Relaxed structures from a DFT study of the reaction Cl* → Cl(g) (desorption of a radical) at a surface As atom on otherwise clean GaAs(001)-β2(2×4)

They can include metastable forms and reference structures, such as a clean host or a free molecule. Learned potentials proposed many of the starting structures, and made any amorphous part.

A slab (As56ClGa44H24, net moment 1 μB), relaxed in r2SCAN+rVV10 with the first 56 atoms held:
125
Lattice="15.9741 0 0 0 15.9741 0 0 0 25" pbc="T T F"
H 0.833 0 6
H 3.16 0 6
H 7.154 0 6
H 8.82 0 6
H 11.147 0 6
H 15.141 0 6
H 3.16 3.994 6
H 4.827 3.994 6
H 7.154 3.994 6
H 11.147 3.994 6
H 12.814 3.994 6
H 15.141 3.994 6
H 0.833 7.987 6
H 3.16 7.987 6
H 7.154 7.987 6
H 8.82 7.987 6
H 11.147 7.987 6
H 15.141 7.987 6
H 3.16 11.981 6
H 4.827 11.981 6
H 7.154 11.981 6
H 11.147 11.981 6
H 12.814 11.981 6
H 15.141 11.981 6
As 1.997 0 6.994
As 5.99 0 6.994
As 9.984 0 6.994
As 13.977 0 6.994
As 1.997 3.994 6.994
As 5.99 3.994 6.994
As 9.984 3.994 6.994
As 13.977 3.994 6.994
As 1.997 7.987 6.994
As 5.99 7.987 6.994
As 9.984 7.987 6.994
As 13.977 7.987 6.994
As 1.997 11.981 6.994
As 5.99 11.981 6.994
As 9.984 11.981 6.994
As 13.977 11.981 6.994
Ga 1.997 1.997 8.406
Ga 5.99 1.997 8.406
Ga 9.984 1.997 8.406
Ga 13.977 1.997 8.406
Ga 1.997 5.99 8.406
Ga 5.99 5.99 8.406
Ga 9.984 5.99 8.406
Ga 13.977 5.99 8.406
Ga 1.997 9.984 8.406
Ga 5.99 9.984 8.406
Ga 9.984 9.984 8.406
Ga 13.977 9.984 8.406
Ga 1.997 13.977 8.406
Ga 5.99 13.977 8.406
Ga 9.984 13.977 8.406
Ga 13.977 13.977 8.406
As 4.013 2.006 9.807
As 11.974 1.957 9.757
As 0.047 2.076 9.758
As 8.004 2.086 9.81
As 8.006 5.905 9.809
As 4.015 5.979 9.811
As 11.972 9.949 9.758
As 4.012 10.002 9.805
As 8.007 10.048 9.814
As 0.047 10.063 9.759
As 8.003 13.897 9.806
As 4.014 13.974 9.81
As 12.046 5.989 9.914
As 15.956 5.951 9.897
As 15.956 13.941 9.897
As 12.049 13.977 9.902
Ga 8.057 0.004 11.071
Ga 4.063 7.994 11.146
Ga 8.087 7.964 11.093
Ga 4.077 0.004 11.163
Ga 12.335 0.07 11.229
Ga 15.783 0.106 11.162
Ga 12.293 8.071 11.247
Ga 15.768 8.091 11.157
Ga 12.173 3.869 11.284
Ga 15.907 3.92 11.348
Ga 4.091 3.988 11.283
Ga 12.209 11.877 11.261
Ga 15.912 11.91 11.347
Ga 4.094 11.988 11.284
Ga 8.053 11.974 11.342
Ga 8.078 4.008 11.368
As 1.939 8.005 12.448
As 10.15 15.959 12.415
As 1.949 0.017 12.453
As 6.089 0.008 12.468
As 10.145 7.946 12.474
As 6.084 8.012 12.451
As 14.077 0.733 12.818
As 14.031 3.271 12.811
As 2.084 3.988 12.762
As 6.061 3.972 12.832
As 10.096 3.971 12.776
As 14.068 8.721 12.815
As 14.033 11.259 12.813
As 2.085 11.987 12.76
As 6.059 11.996 12.836
As 10.091 11.986 12.765
Ga 9.496 1.838 13.797
Ga 2.685 1.853 13.828
Ga 2.629 6.142 13.805
Ga 2.664 9.849 13.814
Ga 9.502 9.852 13.787
Ga 2.672 14.135 13.806
Ga 9.465 14.121 13.804
Ga 5.901 6.17 14.017
Ga 6.086 1.786 14.126
Ga 10.219 6.098 14.138
Ga 6.041 9.808 14.09
Ga 6.076 14.19 14.105
As 8.034 6.872 15.171
As 4.133 1.25 15.622
As 8.051 1.252 15.609
As 4.083 6.739 15.613
As 4.115 9.248 15.61
As 8.017 9.322 15.592
As 4.125 14.716 15.605
As 8.029 14.715 15.611
Cl 7.908 6.111 17.223
